Relaxed surfaces of Zr2CuN3 (P63/mmc)

Miller indices refer to the conventional cell with roughly a = 3.3 Å, c = 16.6 Å. A slab's termination, or an adsorbate's site, needn't be the most stable one. Unless it was free, the lattice is the bulk crystal's, which may come from another functional.

A (10-10) slab (8 Cu, 24 N and 16 Zr atoms), relaxed in r2SCAN:
48
Lattice="3.3201 0 0 0 16.6191 0 0 0 27.4594" pbc="T T F"
N 1.66 2.304 7.577
Cu 1.66 4.155 7.619
N 1.66 6.006 7.577
Zr 0 1.564 8.428
Zr 0 6.746 8.428
N 1.66 8.315 9.58
N 1.66 16.613 9.58
Cu 0 4.155 10.188
N 0 2.352 10.382
N 0 5.958 10.382
Zr 0 9.464 10.469
Zr 0 15.465 10.469
Zr 1.66 1.526 11.307
Zr 1.66 6.783 11.307
N 1.66 10.637 11.289
N 1.66 14.292 11.289
Cu 1.66 12.464 11.529
N 0 8.332 12.247
N 0 16.597 12.247
Zr 1.66 9.805 13.208
Zr 1.66 15.124 13.208
N 1.66 2.316 13.278
N 1.66 5.994 13.278
Cu 1.66 4.155 13.407
Cu 0 12.464 14.052
N 0 10.626 14.182
N 0 14.303 14.182
Zr 0 1.496 14.252
Zr 0 6.814 14.252
N 1.66 0.022 15.213
N 1.66 8.288 15.213
Cu 0 4.155 15.931
N 0 2.327 16.171
N 0 5.982 16.171
Zr 0 9.836 16.152
Zr 0 15.093 16.152
Zr 1.66 1.154 16.991
Zr 1.66 7.155 16.991
N 1.66 10.661 17.077
N 1.66 14.267 17.077
Cu 1.66 12.464 17.272
N 0 0.006 17.88
N 0 8.304 17.88
Zr 1.66 9.873 19.031
Zr 1.66 15.055 19.031
Cu 0 12.464 19.84
N 0 10.614 19.883
N 0 14.315 19.883

A (21-30) slab (20 Cu, 60 N and 40 Zr atoms), relaxed in r2SCAN:
120
Lattice="8.7841 0 0 0 16.6191 0 0 0 26.2297" pbc="T T F"
N 2.094 2.309 7.548
N 2.094 6.001 7.548
Cu 1.937 4.155 7.627
Zr 3.737 1.251 8.083
Zr 3.737 7.059 8.083
N 5.535 8.366 8.435
N 5.535 16.563 8.435
N 7.664 2.345 8.547
N 7.664 5.964 8.547
Cu 7.847 4.155 8.567
Zr 7.35 9.63 8.712
Zr 7.35 15.298 8.712
N 0.378 10.629 8.797
N 0.378 14.3 8.797
Zr 0.748 1.645 8.921
Zr 0.748 6.664 8.921
Cu 0.334 12.464 8.907
N 2.612 0.079 9.412
N 2.612 8.23 9.412
N 4.407 2.336 9.652
N 4.407 5.974 9.652
Cu 4.291 4.155 9.761
Zr 6.418 1.537 9.85
Zr 6.418 6.773 9.85
Zr 4.407 9.527 9.903
Zr 4.407 15.402 9.903
N 6.214 10.655 10.012
N 6.214 14.274 10.012
N 8.12 8.375 10.21
Cu 6.424 12.464 10.153
N 8.12 16.554 10.21
Zr 1.187 9.8 10.429
Zr 1.187 15.128 10.429
Cu 1.268 4.155 10.687
N 1.269 2.324 10.821
N 1.269 5.985 10.821
N 3.065 10.629 11.099
N 3.065 14.3 11.099
Zr 3.162 1.507 11.179
Zr 3.162 6.802 11.179
Cu 2.977 12.464 11.213
N 4.953 8.357 11.529
N 4.953 16.572 11.529
N 6.955 2.307 11.805
Cu 6.964 4.155 11.83
N 6.955 6.003 11.805
Zr 6.91 9.777 11.879
Zr 6.91 15.151 11.879
Cu 0.025 12.464 11.979
N 0.03 10.62 12.116
N 0.03 14.308 12.116
Zr 0.023 1.444 12.311
Zr 0.023 6.866 12.311
N 1.889 0.079 12.708
N 1.889 8.23 12.708
Cu 3.865 4.155 12.914
N 3.823 2.333 12.986
N 3.823 5.976 12.986
Zr 3.672 9.768 12.956
Zr 3.672 15.16 12.956
N 5.588 10.643 13.244
N 5.588 14.286 13.244
Zr 5.739 1.459 13.274
Zr 5.739 6.851 13.274
Cu 5.547 12.464 13.315
N 7.522 8.389 13.522
N 7.522 16.54 13.522
Zr 0.605 9.753 13.918
Zr 0.605 15.175 13.918
N 0.597 2.311 14.114
N 0.597 5.999 14.114
Cu 0.603 4.155 14.251
Zr 2.501 1.468 14.35
Zr 2.501 6.842 14.35
N 2.456 10.616 14.425
Cu 2.447 12.464 14.4
N 2.456 14.312 14.425
N 4.458 0.047 14.701
N 4.458 8.262 14.701
Cu 6.435 4.155 15.017
N 6.347 2.319 15.13
N 6.347 5.991 15.13
Zr 6.249 9.817 15.05
Zr 6.249 15.112 15.05
N 8.142 10.634 15.409
N 8.142 14.295 15.409
Cu 8.144 12.464 15.542
Zr 8.225 1.491 15.8
Zr 8.225 6.819 15.8
N 1.292 0.065 16.02
N 1.292 8.244 16.02
Cu 2.987 4.155 16.076
N 3.197 2.345 16.218
N 3.197 5.964 16.218
Zr 5.005 1.217 16.326
Zr 5.005 7.092 16.326
Zr 2.994 9.846 16.379
Zr 2.994 15.082 16.379
Cu 5.121 12.464 16.469
N 5.004 10.645 16.578
N 5.004 14.283 16.578
N 6.8 8.389 16.818
N 6.8 16.54 16.818
Cu 0.293 4.155 17.322
Zr 8.663 9.955 17.308
Zr 8.663 14.974 17.308
N 0.249 2.319 17.433
N 0.249 5.99 17.433
Zr 2.062 1.321 17.518
Zr 2.062 6.989 17.518
N 1.747 10.655 17.683
Cu 1.564 12.464 17.663
N 1.747 14.274 17.683
N 3.877 0.056 17.794
N 3.877 8.253 17.794
Zr 5.675 9.56 18.147
Zr 5.675 15.369 18.147
Cu 7.475 12.464 18.602
N 7.317 10.619 18.682
N 7.317 14.31 18.682

A (10-11) slab (16 Cu, 48 N and 32 Zr atoms), relaxed in r2SCAN:
96
Lattice="6.6401 0 0 1.66 16.866 0 0 0 26.487" pbc="T T F"
N 1.663 1.939 7.444
N 4.98 1.939 7.445
Cu 1.714 3.742 7.796
Cu 4.928 3.743 7.799
N 6.64 8.392 7.978
N 1.683 5.545 8.1
N 4.953 5.546 8.102
Zr 3.322 1.147 8.252
Zr 6.642 1.17 8.265
Zr 6.639 6.362 8.83
Zr 1.51 9.255 9.043
Zr 5.13 9.254 9.044
Zr 3.318 6.116 9.068
N 3.318 16.34 9.178
N 6.643 16.34 9.177
N 3.321 10.16 9.769
Zr 1.662 15.055 9.864
Zr 4.979 15.053 9.868
N 6.64 10.192 10.05
Cu 3.319 11.936 10.248
N 3.321 1.672 10.311
N 6.641 1.714 10.322
Cu 3.325 3.481 10.489
Cu 6.637 3.53 10.53
N 1.705 7.787 10.468
N 4.939 7.788 10.47
Cu 6.639 11.966 10.47
N 3.321 13.762 10.464
N 6.639 13.786 10.475
N 6.641 5.34 10.829
N 3.32 5.245 10.951
Zr 1.655 0.719 11.092
Zr 4.986 0.721 11.09
Zr 3.32 9 11.663
Zr 6.639 8.916 11.837
N 1.665 15.882 11.795
N 4.977 15.876 11.801
Zr 1.62 5.985 11.923
Zr 5.021 5.984 11.922
Zr 3.319 14.257 12.504
Zr 6.64 14.275 12.518
N 1.677 9.655 12.808
N 4.963 9.656 12.809
Cu 1.666 11.475 12.994
Cu 4.967 11.476 12.997
N 1.66 1.133 13.176
N 4.98 1.131 13.174
N 6.64 7.193 13.226
N 3.32 7.222 13.261
N 1.66 13.283 13.311
N 4.98 13.284 13.313
Cu 1.654 2.94 13.493
Cu 4.993 2.94 13.49
N 1.643 4.76 13.679
N 4.998 4.759 13.678
Zr 3.32 0.141 13.969
Zr 6.641 0.158 13.983
Zr 3.321 5.499 14.65
Zr 1.7 8.431 14.564
Zr 4.94 8.431 14.565
N 3.316 15.4 14.692
N 6.644 15.405 14.686
Zr 6.641 5.415 14.824
Zr 1.665 13.696 15.395
Zr 4.974 13.695 15.397
N 6.64 9.17 15.536
N 3.319 9.075 15.658
N 3.321 0.629 16.012
N 6.639 0.653 16.023
Cu 3.321 2.449 16.017
N 1.615 6.628 16.019
N 5.022 6.627 16.017
Cu 3.323 10.885 15.957
Cu 6.635 10.935 15.998
Cu 6.641 2.48 16.239
N 3.319 12.701 16.165
N 6.639 12.743 16.176
N 3.32 4.223 16.437
Zr 3.319 16.226 16.623
Zr 6.642 16.229 16.619
N 6.639 4.256 16.718
N 1.662 14.941 17.309
N 4.977 14.942 17.31
Zr 1.81 5.161 17.444
Zr 4.83 5.161 17.443
Zr 6.642 8.299 17.419
Zr 3.321 8.053 17.657
Zr 3.318 13.245 18.222
Zr 6.638 13.268 18.235
N 1.637 8.87 18.387
N 5.007 8.869 18.385
N 3.32 6.023 18.509
Cu 1.606 10.673 18.691
Cu 5.032 10.672 18.688
N 1.657 12.477 19.043
N 4.98 12.476 19.042

A (10-12) slab (16 Cu, 48 N and 32 Zr atoms), relaxed in r2SCAN:
96
Lattice="6.6401 0 0 0 17.5859 0 0 0 25.9018" pbc="T T F"
Zr 4.986 8.868 7.734
N 3.335 0.806 7.788
N 0.013 0.894 7.849
Zr 0.213 6.072 7.875
Cu 0.009 2.634 8.408
Zr 1.668 17.496 8.472
Zr 5.002 17.496 8.477
Cu 3.361 2.478 8.562
N 5.221 7.018 8.728
N 3.453 9.447 8.728
N 6.488 9.556 8.736
N 0.043 4.423 8.882
N 0 15.704 9.04
N 3.372 4.213 9.109
N 1.524 6.812 9.114
N 3.326 15.684 9.054
Cu 3.372 11.103 9.515
Cu 6.574 11.18 9.522
Zr 1.665 14.297 9.517
Zr 4.975 14.298 9.514
N 3.317 12.92 9.873
N 0.009 12.965 9.895
Zr 1.808 4.837 10.184
Zr 4.939 4.865 10.195
Zr 3.224 7.909 10.187
Zr 0.018 8.113 10.252
N 1.669 0.068 10.571
N 4.987 0.081 10.58
Cu 1.833 1.804 11.077
Cu 4.864 1.815 11.126
Zr 0.007 16.57 11.182
Zr 3.33 16.565 11.189
N 1.703 8.503 11.436
N 4.92 8.478 11.396
N 3.369 5.974 11.456
N 1.666 14.787 11.562
N 4.976 14.784 11.559
N 6.602 5.964 11.696
N 1.686 3.46 11.8
N 4.998 3.512 11.775
Cu 1.71 10.271 11.904
Cu 4.914 10.251 11.888
Zr 3.319 13.055 11.971
Zr 6.636 13.071 11.984
N 1.656 11.97 12.609
N 4.979 11.956 12.597
Zr 0.053 4.05 12.929
Zr 4.968 7.02 12.872
Zr 3.332 3.984 13.029
Zr 1.607 6.954 12.973
N 0.004 16.621 13.292
N 3.321 16.634 13.305
Zr 1.664 15.519 13.917
Zr 4.981 15.536 13.931
Cu 6.59 0.733 13.998
Cu 3.386 0.754 14.013
N 3.302 7.492 14.127
N 6.615 7.544 14.101
N 1.698 5.041 14.206
N 3.324 13.807 14.342
N 6.634 13.804 14.34
N 4.932 5.031 14.446
N 3.38 2.527 14.506
N 6.597 2.501 14.466
Zr 1.653 12.02 14.72
Zr 4.971 12.026 14.713
Cu 3.436 9.189 14.776
Cu 6.468 9.201 14.824
N 3.313 10.923 15.322
N 6.631 10.937 15.331
Zr 1.642 2.891 15.65
Zr 5.076 3.096 15.715
Zr 3.361 6.14 15.707
Zr 6.492 6.168 15.717
N 1.652 15.626 16.007
N 4.983 15.67 16.029
Zr 3.325 14.292 16.388
Zr 6.635 14.294 16.385
Cu 1.726 17.411 16.38
Cu 4.928 17.487 16.386
N 0.136 4.193 16.788
N 4.928 6.791 16.792
N 4.974 12.906 16.847
N 1.66 12.886 16.862
N 1.617 6.582 17.019
N 1.812 1.448 17.166
N 4.847 1.557 17.174
N 3.08 3.986 17.173
Cu 4.939 8.526 17.34
Zr 3.298 11.094 17.424
Zr 6.632 11.095 17.43
Cu 1.651 8.37 17.494
Zr 1.447 4.932 18.026
N 1.647 10.111 18.053
N 4.966 10.199 18.114
Zr 3.314 2.136 18.168

A (0001) slab (6 Cu, 18 N and 12 Zr atoms), relaxed in r2SCAN with the first 15 atoms held:
36
Lattice="3.3201 0 0 1.66 8.6258 0 0 0 31.6191" pbc="T T F"
Zr 1.66 0.958 13.09
Zr 3.32 3.834 13.09
Zr 1.66 6.709 13.09
N 3.32 1.917 13.972
N 1.66 4.792 13.972
N 3.32 7.667 13.972
Cu 3.32 1.917 15.81
Cu 1.66 4.792 15.81
Cu 3.32 7.667 15.81
N 3.32 1.917 17.647
N 1.66 4.792 17.647
N 3.32 7.667 17.647
Zr 1.66 0.958 18.529
Zr 3.32 3.834 18.529
Zr 1.66 6.709 18.529
Cu 1.66 1.5 7.483
Cu 1.66 8.471 8.253
N 1.66 0.923 9.238
N 3.32 3.818 9.327
N 1.66 6.773 9.293
Zr 1.66 4.821 10.104
Zr 3.32 2.007 10.25
Zr 3.32 7.606 10.313
N 1.66 2.847 11.615
N 3.32 5.767 11.633
N 3.32 0.002 11.668
N 1.66 2.897 19.933
N 3.32 5.75 19.9
N 1.66 8.597 19.983
Zr 1.66 4.745 21.293
Zr 3.32 7.761 21.411
Zr 3.32 1.95 21.5
N 1.66 0.971 22.244
N 3.32 3.91 22.292
N 1.66 6.652 22.428
Cu 3.32 5.757 23.15
